Relaxed structures: amorphous Si0.7Sc0.3O1.59N0.18 on GaN

The learned potential PET-MAD made the insulator by melting and quenching. DFT then relaxed each cell, the stacks only partly.

A periodic stack with two interfaces, and hydrogen caps where the channel is cut (Ga120H18N129O77Sc13Si31), relaxed in r2SCAN:
388
Lattice="9.5674 5.5237 0 -9.5674 5.5237 0 0 0 46.9216" pbc="T T T"
Ga -3.235 5.499 0.023
Ga -1.593 8.262 0.042
Ga 1.654 2.79 0.076
Ga 6.4 5.469 0.086
Ga 4.759 8.218 0.062
Ga -4.768 8.252 0.087
Ga -1.568 2.739 0.285
N 0.042 1.818 0.593
N -4.832 4.548 0.615
N -1.611 4.591 0.628
N 1.551 4.646 0.646
N 0.026 7.386 0.589
N -1.551 10.138 0.63
N 1.623 10.107 0.634
N 4.799 4.58 0.692
N -6.343 7.328 0.674
N -3.187 7.328 0.69
N 3.183 7.318 0.688
N 6.417 7.32 0.673
Ga 0.021 1.823 2.603
Ga -4.805 4.6 2.568
Ga -1.594 4.623 2.611
Ga 1.589 4.622 2.583
Ga 4.777 4.601 2.615
Ga -6.366 7.349 2.602
Ga -3.191 7.364 2.615
Ga 0.016 7.374 2.551
Ga 3.176 7.358 2.595
Ga 6.369 7.355 2.642
Ga -1.581 10.13 2.587
Ga 1.607 10.118 2.556
N 0 0 3.237
N -4.784 2.762 3.237
N -1.595 2.762 3.237
N 1.595 2.762 3.237
N 4.784 2.762 3.237
N -6.378 5.524 3.237
N -3.189 5.524 3.237
N 0 5.524 3.237
N 3.189 5.524 3.237
N 6.378 5.524 3.237
N -1.595 8.286 3.237
N 1.595 8.286 3.237
Ga 0 0 5.194
Ga -4.784 2.762 5.194
Ga -1.595 2.762 5.194
Ga 1.595 2.762 5.194
Ga 4.784 2.762 5.194
Ga -6.378 5.524 5.194
Ga -3.189 5.524 5.194
Ga 0 5.524 5.194
Ga 3.189 5.524 5.194
Ga 6.378 5.524 5.194
Ga -1.595 8.286 5.194
Ga 1.595 8.286 5.194
N -3.189 1.841 5.835
N 0 1.841 5.835
N 3.189 1.841 5.835
N -7.973 4.603 5.835
N -4.784 4.603 5.835
N -1.595 4.603 5.835
N 1.595 4.603 5.835
N 4.784 4.603 5.835
N 7.973 4.603 5.835
N -3.189 7.365 5.835
N 0 7.365 5.835
N 3.189 7.365 5.835
Ga -3.189 1.841 7.792
Ga 0 1.841 7.792
Ga 3.189 1.841 7.792
Ga -7.973 4.603 7.792
Ga -4.784 4.603 7.792
Ga -1.595 4.603 7.792
Ga 1.595 4.603 7.792
Ga 4.784 4.603 7.792
Ga 7.973 4.603 7.792
Ga -3.189 7.365 7.792
Ga 0 7.365 7.792
Ga 3.189 7.365 7.792
N 0 0 8.432
N -4.784 2.762 8.432
N -1.595 2.762 8.432
N 1.595 2.762 8.432
N 4.784 2.762 8.432
N -6.378 5.524 8.432
N -3.189 5.524 8.432
N 0 5.524 8.432
N 3.189 5.524 8.432
N 6.378 5.524 8.432
N -1.595 8.286 8.432
N 1.595 8.286 8.432
Ga 0 0 10.389
Ga -4.784 2.762 10.389
Ga -1.595 2.762 10.389
Ga 1.595 2.762 10.389
Ga 4.784 2.762 10.389
Ga -6.378 5.524 10.389
Ga -3.189 5.524 10.389
Ga 0 5.524 10.389
Ga 3.189 5.524 10.389
Ga 6.378 5.524 10.389
Ga -1.595 8.286 10.389
Ga 1.595 8.286 10.389
N -3.189 1.841 11.029
N 0 1.841 11.029
N 3.189 1.841 11.029
N -7.973 4.603 11.029
N -4.784 4.603 11.029
N -1.595 4.603 11.029
N 1.595 4.603 11.029
N 4.784 4.603 11.029
N 7.973 4.603 11.029
N -3.189 7.365 11.029
N 0 7.365 11.029
N 3.189 7.365 11.029
H -3.189 1.841 12.049
H 0 1.841 12.049
H 3.189 1.841 12.049
H -7.973 4.603 12.049
H -1.595 4.603 12.049
H 4.784 4.603 12.049
H -3.189 7.365 12.049
H 0 7.365 12.049
H 3.189 7.365 12.049
H -3.189 1.841 16.009
H 0 1.841 16.009
H 3.189 1.841 16.009
H -7.973 4.603 16.009
H -1.595 4.603 16.009
H 4.784 4.603 16.009
H -3.189 7.365 16.009
H 0 7.365 16.009
H 3.189 7.365 16.009
N -3.189 1.841 17.029
N 0 1.841 17.029
N 3.189 1.841 17.029
N -7.973 4.603 17.029
N -4.784 4.603 17.029
N -1.595 4.603 17.029
N 1.595 4.603 17.029
N 4.784 4.603 17.029
N 7.973 4.603 17.029
N -3.189 7.365 17.029
N 0 7.365 17.029
N 3.189 7.365 17.029
Ga 0 0 17.669
Ga -4.784 2.762 17.669
Ga -1.595 2.762 17.669
Ga 1.595 2.762 17.669
Ga 4.784 2.762 17.669
Ga -6.378 5.524 17.669
Ga -3.189 5.524 17.669
Ga 0 5.524 17.669
Ga 3.189 5.524 17.669
Ga 6.378 5.524 17.669
Ga -1.595 8.286 17.669
Ga 1.595 8.286 17.669
N 0 0 19.626
N -4.784 2.762 19.626
N -1.595 2.762 19.626
N 1.595 2.762 19.626
N 4.784 2.762 19.626
N -6.378 5.524 19.626
N -3.189 5.524 19.626
N 0 5.524 19.626
N 3.189 5.524 19.626
N 6.378 5.524 19.626
N -1.595 8.286 19.626
N 1.595 8.286 19.626
Ga -3.189 1.841 20.266
Ga 0 1.841 20.266
Ga 3.189 1.841 20.266
Ga -7.973 4.603 20.266
Ga -4.784 4.603 20.266
Ga -1.595 4.603 20.266
Ga 1.595 4.603 20.266
Ga 4.784 4.603 20.266
Ga 7.973 4.603 20.266
Ga -3.189 7.365 20.266
Ga 0 7.365 20.266
Ga 3.189 7.365 20.266
N -3.189 1.841 22.223
N 0 1.841 22.223
N 3.189 1.841 22.223
N -7.973 4.603 22.223
N -4.784 4.603 22.223
N -1.595 4.603 22.223
N 1.595 4.603 22.223
N 4.784 4.603 22.223
N 7.973 4.603 22.223
N -3.189 7.365 22.223
N 0 7.365 22.223
N 3.189 7.365 22.223
Ga 0 0 22.863
Ga -4.784 2.762 22.863
Ga -1.595 2.762 22.863
Ga 1.595 2.762 22.863
Ga 4.784 2.762 22.863
Ga -6.378 5.524 22.863
Ga -3.189 5.524 22.863
Ga 0 5.524 22.863
Ga 3.189 5.524 22.863
Ga 6.378 5.524 22.863
Ga -1.595 8.286 22.863
Ga 1.595 8.286 22.863
N 0 0 24.82
N -4.784 2.762 24.82
N -1.595 2.762 24.82
N 1.595 2.762 24.82
N 4.784 2.762 24.82
N -6.378 5.524 24.82
N -3.189 5.524 24.82
N 0 5.524 24.82
N 3.189 5.524 24.82
N 6.378 5.524 24.82
N -1.595 8.286 24.82
N 1.595 8.286 24.82
Ga -1.6 4.597 25.446
Ga 1.593 4.594 25.433
Ga 4.79 4.606 25.397
Ga -3.186 7.38 25.425
Ga 6.372 7.363 25.424
Ga 0.011 1.835 25.481
Ga 3.173 1.844 25.513
Ga -4.796 4.601 25.488
Ga 7.982 4.612 25.488
Ga 0.013 7.379 25.47
Ga 3.179 7.379 25.493
Ga 1.59 10.128 25.509
N 1.576 4.622 27.343
N 4.801 4.622 27.297
N 6.35 7.349 27.343
N 0.016 1.861 27.401
N -7.979 4.638 27.43
N -1.641 4.601 27.409
N -3.196 7.427 27.355
N 0.015 7.4 27.408
N 3.16 1.887 27.539
N -4.798 4.608 27.494
N 7.971 4.63 27.471
N 3.183 7.399 27.466
Ga -0.01 5.539 27.913
Ga 3.178 5.523 27.923
Ga -3.196 5.601 27.946
Ga -1.598 2.726 27.98
Ga 4.775 2.836 27.964
Ga 6.349 5.523 27.962
Ga 4.805 8.25 28.043
Ga -1.565 8.305 28.018
Ga 0.008 0.051 28.191
Ga 1.523 2.844 28.167
Ga -6.435 5.544 28.152
Ga 1.596 8.355 28.252
O 3.387 4.992 29.614
O -1.794 2.249 29.712
O -0.109 5.484 29.737
O -3.526 6.07 29.78
O 1.132 3.13 29.93
O 5.259 3.157 29.859
O 5.936 5.683 29.926
O -1.7 7.974 29.879
O -4.32 2.695 29.99
O -6.36 5.388 30.015
O -9.477 5.567 29.965
N 1.504 8.466 30.094
Si 6.512 7.197 30.48
Si -3.175 7.556 30.453
Si 4.601 4.673 30.598
Sc -4.67 4.608 30.687
Si 0.493 4.322 30.785
Sc 0.231 7.21 30.876
Sc -8.095 4.787 31.035
O 1.517 5.404 31.601
O -0.609 4.167 31.931
O 6.89 6.947 31.996
O -3.336 7.534 32.001
N 4.232 4.728 32.167
O -3.896 4.594 32.369
O -0.412 7.347 32.724
Si 2.694 4.82 32.79
O 1.896 3.315 32.925
O -7.88 4.666 33.044
O -0.219 1.586 33.21
Si -1.793 1.181 33.346
Sc -0.002 5.435 33.408
Sc -2.219 7.699 33.585
Si -3.465 5.043 33.83
O 7.646 5.153 33.83
Si 0.864 2.586 33.921
O -2.002 5.683 33.971
N 2.068 5.685 34.103
O -2.559 2.052 34.45
O 4.076 7.455 34.458
O -4.436 6.135 34.611
Si 1.697 9.831 34.61
O -0.105 3.709 34.703
O 1.519 8.232 34.849
O -4.012 3.86 34.852
O -3.12 8.696 34.935
Si 2.602 6.999 34.989
O 1.733 1.902 35.103
Si 6.828 4.686 35.212
Si 5.54 7.5 35.211
O -6.491 4.681 35.401
O -8.93 5.158 35.541
O 5.596 5.718 35.5
Si -4.977 4.98 35.66
Si 0.98 1.053 36.28
Si -0.516 3.568 36.325
O -1.936 4.311 36.539
O 7.773 4.726 36.512
O -0.388 1.942 36.603
O 2.715 6.816 36.672
O 5.432 7.823 36.769
O 0.581 4.312 37.171
O -4.469 5.014 37.171
Sc 5.044 6.094 37.644
N -7.708 6.268 37.715
Si -2.95 4.716 37.772
O 2.127 9.143 37.929
O 3.705 4.38 38.012
Si 7.646 4.635 38.132
Si 2.529 7.609 38.12
O -2.659 6.2 38.388
O -2.777 8.773 38.408
Si -8.287 4.842 38.544
Sc 1.632 4.919 38.628
O -0.318 10.145 38.577
N 6.754 5.897 38.759
O -2.706 3.675 38.928
O 1.338 6.897 38.948
O 3.87 7.241 38.964
Si -6.849 6.775 39.149
Si -3.373 7.444 39.104
N -5.148 7.448 39.216
Si 3.766 3.551 39.406
O 2.167 2.756 39.599
Sc -2.103 2.033 39.71
N -7.607 5.45 40.059
O 0.661 4.928 40.319
N 3.508 4.668 40.608
O -2.765 7.561 40.627
Sc 4.23 6.535 40.947
O 0.597 8.786 40.908
O -3.586 2.078 40.968
Sc 0.819 6.831 41.056
O -0.854 2.47 41.424
Si 1.051 10.231 41.353
Sc 1.76 3.832 41.599
O 9.238 5.479 41.761
O 2.615 7.321 41.899
Si -2.712 7.491 42.204
Si -0.476 1.371 42.555
Sc -2.997 2.571 42.703
O -3.838 6.463 42.75
O -1.223 6.915 42.664
O -7.66 4.667 42.837
O 0.635 5.151 42.814
O -3.073 8.936 42.907
O 3.208 3.444 42.955
O 4.953 6.6 43.011
O 1.051 1.538 43.198
O -4.573 3.941 43.24
O -2.099 4.571 43.359
Si -0.722 5.552 43.533
Sc 3.121 8.485 43.456
O -1.642 1.486 43.656
Si -3.646 5.176 43.697
Si -7.997 5.758 44.102
Si 3.241 3.712 44.483
Si 4.813 6.191 44.535
Si -3.271 9.122 44.488
O 6.157 5.209 45.013
N 3.448 5.332 45.032
O -9.256 5.368 45.037
O -6.637 5.762 44.977
O 4.809 3.006 45.059
O -0.54 5.759 45.112
O 2.109 8.313 45.061
O -3.683 5.596 45.219
O -2.056 8.454 45.229
O 2.052 3.002 45.273
O 4.987 7.621 45.269
Ga -6.401 5.518 46.797
Ga -0.025 5.557 46.833
Ga 1.658 8.284 46.798
Ga 0.062 10.99 46.83
Ga 3.171 5.516 46.9

A periodic stack with two interfaces, and hydrogen caps where the channel is cut (Ga120H18N129O77Sc13Si31), relaxed in r2SCAN:
388
Lattice="9.5674 5.5237 0 -9.5674 5.5237 0 0 0 46.4245" pbc="T T T"
Ga -3.171 5.487 0.084
Ga 6.475 5.503 0.107
Ga 0.029 5.559 0.074
Ga 4.803 8.216 0.051
Ga 1.609 8.282 0.061
Ga -6.4 5.489 0.182
N 0.057 1.891 0.533
N 4.809 4.557 0.531
N 3.152 1.839 0.642
N -1.561 4.599 0.631
N -3.173 7.352 0.644
N -0.018 7.409 0.631
N -1.492 10.107 0.649
N -3.157 1.847 0.709
N -4.791 4.544 0.684
N 1.63 4.65 0.698
N 3.205 7.347 0.669
N 1.581 10.114 0.692
Ga 0.014 1.852 2.52
Ga -3.181 1.849 2.618
Ga 3.173 1.855 2.585
Ga -4.784 4.589 2.622
Ga -1.586 4.595 2.589
Ga 1.601 4.603 2.6
Ga 4.781 4.596 2.558
Ga -3.183 7.371 2.586
Ga -0.009 7.376 2.58
Ga 3.191 7.361 2.604
Ga -1.566 10.119 2.581
Ga 1.581 10.126 2.615
N 0 0 3.237
N -4.784 2.762 3.237
N -1.595 2.762 3.237
N 1.595 2.762 3.237
N 4.784 2.762 3.237
N -6.378 5.524 3.237
N -3.189 5.524 3.237
N 0 5.524 3.237
N 3.189 5.524 3.237
N 6.378 5.524 3.237
N -1.595 8.286 3.237
N 1.595 8.286 3.237
Ga 0 0 5.194
Ga -4.784 2.762 5.194
Ga -1.595 2.762 5.194
Ga 1.595 2.762 5.194
Ga 4.784 2.762 5.194
Ga -6.378 5.524 5.194
Ga -3.189 5.524 5.194
Ga 0 5.524 5.194
Ga 3.189 5.524 5.194
Ga 6.378 5.524 5.194
Ga -1.595 8.286 5.194
Ga 1.595 8.286 5.194
N -3.189 1.841 5.835
N 0 1.841 5.835
N 3.189 1.841 5.835
N -7.973 4.603 5.835
N -4.784 4.603 5.835
N -1.595 4.603 5.835
N 1.595 4.603 5.835
N 4.784 4.603 5.835
N 7.973 4.603 5.835
N -3.189 7.365 5.835
N 0 7.365 5.835
N 3.189 7.365 5.835
Ga -3.189 1.841 7.792
Ga 0 1.841 7.792
Ga 3.189 1.841 7.792
Ga -7.973 4.603 7.792
Ga -4.784 4.603 7.792
Ga -1.595 4.603 7.792
Ga 1.595 4.603 7.792
Ga 4.784 4.603 7.792
Ga 7.973 4.603 7.792
Ga -3.189 7.365 7.792
Ga 0 7.365 7.792
Ga 3.189 7.365 7.792
N 0 0 8.432
N -4.784 2.762 8.432
N -1.595 2.762 8.432
N 1.595 2.762 8.432
N 4.784 2.762 8.432
N -6.378 5.524 8.432
N -3.189 5.524 8.432
N 0 5.524 8.432
N 3.189 5.524 8.432
N 6.378 5.524 8.432
N -1.595 8.286 8.432
N 1.595 8.286 8.432
Ga 0 0 10.389
Ga -4.784 2.762 10.389
Ga -1.595 2.762 10.389
Ga 1.595 2.762 10.389
Ga 4.784 2.762 10.389
Ga -6.378 5.524 10.389
Ga -3.189 5.524 10.389
Ga 0 5.524 10.389
Ga 3.189 5.524 10.389
Ga 6.378 5.524 10.389
Ga -1.595 8.286 10.389
Ga 1.595 8.286 10.389
N -3.189 1.841 11.029
N 0 1.841 11.029
N 3.189 1.841 11.029
N -7.973 4.603 11.029
N -4.784 4.603 11.029
N -1.595 4.603 11.029
N 1.595 4.603 11.029
N 4.784 4.603 11.029
N 7.973 4.603 11.029
N -3.189 7.365 11.029
N 0 7.365 11.029
N 3.189 7.365 11.029
H -3.189 1.841 12.049
H 0 1.841 12.049
H 3.189 1.841 12.049
H -7.973 4.603 12.049
H -1.595 4.603 12.049
H 4.784 4.603 12.049
H -3.189 7.365 12.049
H 0 7.365 12.049
H 3.189 7.365 12.049
H -3.189 1.841 16.009
H 0 1.841 16.009
H 3.189 1.841 16.009
H -7.973 4.603 16.009
H -1.595 4.603 16.009
H 4.784 4.603 16.009
H -3.189 7.365 16.009
H 0 7.365 16.009
H 3.189 7.365 16.009
N -3.189 1.841 17.029
N 0 1.841 17.029
N 3.189 1.841 17.029
N -7.973 4.603 17.029
N -4.784 4.603 17.029
N -1.595 4.603 17.029
N 1.595 4.603 17.029
N 4.784 4.603 17.029
N 7.973 4.603 17.029
N -3.189 7.365 17.029
N 0 7.365 17.029
N 3.189 7.365 17.029
Ga 0 0 17.669
Ga -4.784 2.762 17.669
Ga -1.595 2.762 17.669
Ga 1.595 2.762 17.669
Ga 4.784 2.762 17.669
Ga -6.378 5.524 17.669
Ga -3.189 5.524 17.669
Ga 0 5.524 17.669
Ga 3.189 5.524 17.669
Ga 6.378 5.524 17.669
Ga -1.595 8.286 17.669
Ga 1.595 8.286 17.669
N 0 0 19.626
N -4.784 2.762 19.626
N -1.595 2.762 19.626
N 1.595 2.762 19.626
N 4.784 2.762 19.626
N -6.378 5.524 19.626
N -3.189 5.524 19.626
N 0 5.524 19.626
N 3.189 5.524 19.626
N 6.378 5.524 19.626
N -1.595 8.286 19.626
N 1.595 8.286 19.626
Ga -3.189 1.841 20.266
Ga 0 1.841 20.266
Ga 3.189 1.841 20.266
Ga -7.973 4.603 20.266
Ga -4.784 4.603 20.266
Ga -1.595 4.603 20.266
Ga 1.595 4.603 20.266
Ga 4.784 4.603 20.266
Ga 7.973 4.603 20.266
Ga -3.189 7.365 20.266
Ga 0 7.365 20.266
Ga 3.189 7.365 20.266
N -3.189 1.841 22.223
N 0 1.841 22.223
N 3.189 1.841 22.223
N -7.973 4.603 22.223
N -4.784 4.603 22.223
N -1.595 4.603 22.223
N 1.595 4.603 22.223
N 4.784 4.603 22.223
N 7.973 4.603 22.223
N -3.189 7.365 22.223
N 0 7.365 22.223
N 3.189 7.365 22.223
Ga 0 0 22.863
Ga -4.784 2.762 22.863
Ga -1.595 2.762 22.863
Ga 1.595 2.762 22.863
Ga 4.784 2.762 22.863
Ga -6.378 5.524 22.863
Ga -3.189 5.524 22.863
Ga 0 5.524 22.863
Ga 3.189 5.524 22.863
Ga 6.378 5.524 22.863
Ga -1.595 8.286 22.863
Ga 1.595 8.286 22.863
N 0 0 24.82
N -4.784 2.762 24.82
N -1.595 2.762 24.82
N 1.595 2.762 24.82
N 4.784 2.762 24.82
N -6.378 5.524 24.82
N -3.189 5.524 24.82
N 0 5.524 24.82
N 3.189 5.524 24.82
N 6.378 5.524 24.82
N -1.595 8.286 24.82
N 1.595 8.286 24.82
Ga 3.185 1.838 25.441
Ga -4.775 4.604 25.435
Ga 1.59 4.6 25.427
Ga -3.193 7.359 25.439
Ga 3.192 7.388 25.446
Ga -3.186 1.843 25.451
Ga -0.006 1.846 25.49
Ga -1.614 4.595 25.482
Ga 4.786 4.605 25.46
Ga 7.974 4.611 25.509
Ga -0.008 7.36 25.486
Ga 1.588 10.122 25.45
N -4.785 4.622 27.348
N 1.588 4.592 27.342
N -1.666 4.58 27.434
N 4.758 4.596 27.432
N -6.41 7.334 27.406
N -3.234 7.373 27.355
N 3.188 7.442 27.38
N 6.384 7.354 27.361
N 1.568 10.11 27.398
N -0.003 1.861 27.489
N 7.981 4.634 27.526
N -0.054 7.339 27.478
Ga -6.377 5.476 27.927
Ga 3.161 5.577 27.934
Ga 4.747 2.744 27.975
Ga -4.75 2.79 28.025
Ga 1.604 2.797 28.032
Ga -0.02 5.462 28.025
Ga -1.638 2.747 28.106
Ga -9.525 5.543 28.117
Ga 6.333 5.548 28.106
Ga -3.232 5.553 28.1
Ga -1.678 8.282 28.079
Ga 1.555 8.25 28.065
O 2.614 6.005 29.582
O -0.121 4.838 29.709
N -4.287 3.088 29.836
O -6.337 4.961 29.849
O -2.257 8.279 29.821
O 1.838 2.697 29.912
O 5.948 5.925 29.853
O -5.007 8.103 29.898
O 1.166 8.66 29.884
O -1.696 2.162 29.986
O -8.928 5.69 29.991
N -3.653 5.828 29.951
Si -7.836 4.555 30.533
Si -4.686 4.596 30.532
Si 6.271 7.376 30.494
Si -3.381 7.402 30.61
Si 3.2 2.836 30.829
Sc 0.058 2.002 31.15
Si 2.72 5.773 31.14
Si -0.24 5.256 31.257
O 3.301 4.3 31.475
O -1.202 6.522 31.479
O 1.202 6.006 31.718
Sc -0.008 8.074 31.732
O 3.693 6.818 31.833
O -0.469 3.796 31.936
O 2.893 1.831 32.053
O -4.939 4.586 32.082
O 6.18 7.335 32.127
O -3.666 7.874 32.084
O 1.762 9.766 32.087
O -1.203 9.383 32.619
O -0.173 1.329 32.985
Si 4.839 6.912 32.988
Sc -6.113 4.349 33.582
Si 2.761 2.28 33.691
Sc 5.866 3.505 33.686
O 5.078 5.543 33.849
O 1.539 3.265 33.9
O 0.411 7.926 33.874
Sc -0.518 3.528 34.023
O -0.349 5.44 33.994
O 4.11 7.917 34.05
O 4.195 2.691 34.242
Si -0.739 9.16 34.156
O -7.406 6.329 34.262
Si 0.516 0.803 34.368
O -2.365 3.422 34.847
Si 0.463 6.525 34.788
O 0.184 10.338 34.762
O -4.999 5.207 34.861
N -2.056 8.747 35.083
O 1.945 6.106 35.277
O -0.155 1.762 35.523
Sc 4.024 6.375 35.649
O -2.956 6.535 36.13
Si -3.135 3.107 36.202
Si -4.366 5.77 36.206
O -0.3 6.898 36.173
O 5.522 7.316 36.288
Si -1.781 7.628 36.342
O 3.414 4.21 36.532
O -5.442 6.845 36.849
O 0.405 3.849 36.896
Si -0.371 2.46 37.013
O -3.939 4.35 37.015
Sc 1.786 5.176 37.16
O -1.95 2.777 37.332
Si 3.914 2.867 37.358
O 2.902 6.946 37.585
O 5.356 3.35 37.856
N -1.616 8.118 37.977
O 0.063 1.424 38.157
O 2.795 2.76 38.531
O -1.726 5.279 38.807
Si -2.937 8.857 38.812
Si 3.141 7.55 39.084
Sc -2.927 3.69 39.208
Si -1.499 6.804 39.193
O 4.588 8.205 39.429
O 6.692 4.708 39.585
O 2.161 8.732 39.746
Si -0.222 1.512 39.773
O -2.939 7.52 39.844
Si 2.656 2.032 40.012
O 2.809 6.155 39.96
O -1.672 2.148 40.13
O -6.307 6.043 40.053
N -0.222 7.091 40.245
O 1.088 2.26 40.37
O -3.931 4.862 40.367
O 9.278 5.541 40.406
Sc 0.286 9.138 40.667
Sc -5.744 4.198 40.807
O 3.709 2.793 40.972
Sc -4.372 6.777 41.068
Sc 7.242 5.628 41.205
Si 2.714 6.042 41.56
Si -0.079 6.596 41.865
O -1.544 9.391 42.001
O 3.878 5.169 42.322
N 1.242 5.507 42.278
N 3.24 7.589 42.333
O 0.621 8.026 42.414
O -7.529 4.478 42.528
O -1.545 6.695 42.547
O -3.754 8.1 42.525
O -4.949 5.551 42.556
N 5.995 6.679 42.587
O 2.322 1.505 42.851
Si -2.188 8.203 42.974
Sc 3.593 3.025 43.067
Si 2.004 8.458 43.148
Si 4.375 6.631 43.291
Si -7.629 5.74 43.655
Si 1.609 5.096 43.998
Si -4.791 5.949 44.095
Si 6.648 7.121 44.09
O -1.862 2.71 44.546
N 2.147 3.6 44.524
O 3.114 5.977 44.473
O -1.895 8.397 44.535
O -8.936 5.682 44.557
O -4.975 7.514 44.623
O 5.041 7.601 44.632
O -3.509 5.291 44.737
O -6.293 5.363 44.686
O 0.342 5.753 44.718
O 1.919 8.468 44.702
O 6.951 5.708 44.809
Ga 1.657 2.884 46.226
Ga -9.509 5.556 46.327
Ga -1.608 8.299 46.329
Ga -1.576 2.768 46.373
Ga 3.206 5.53 46.394
Ga -4.79 8.183 46.406
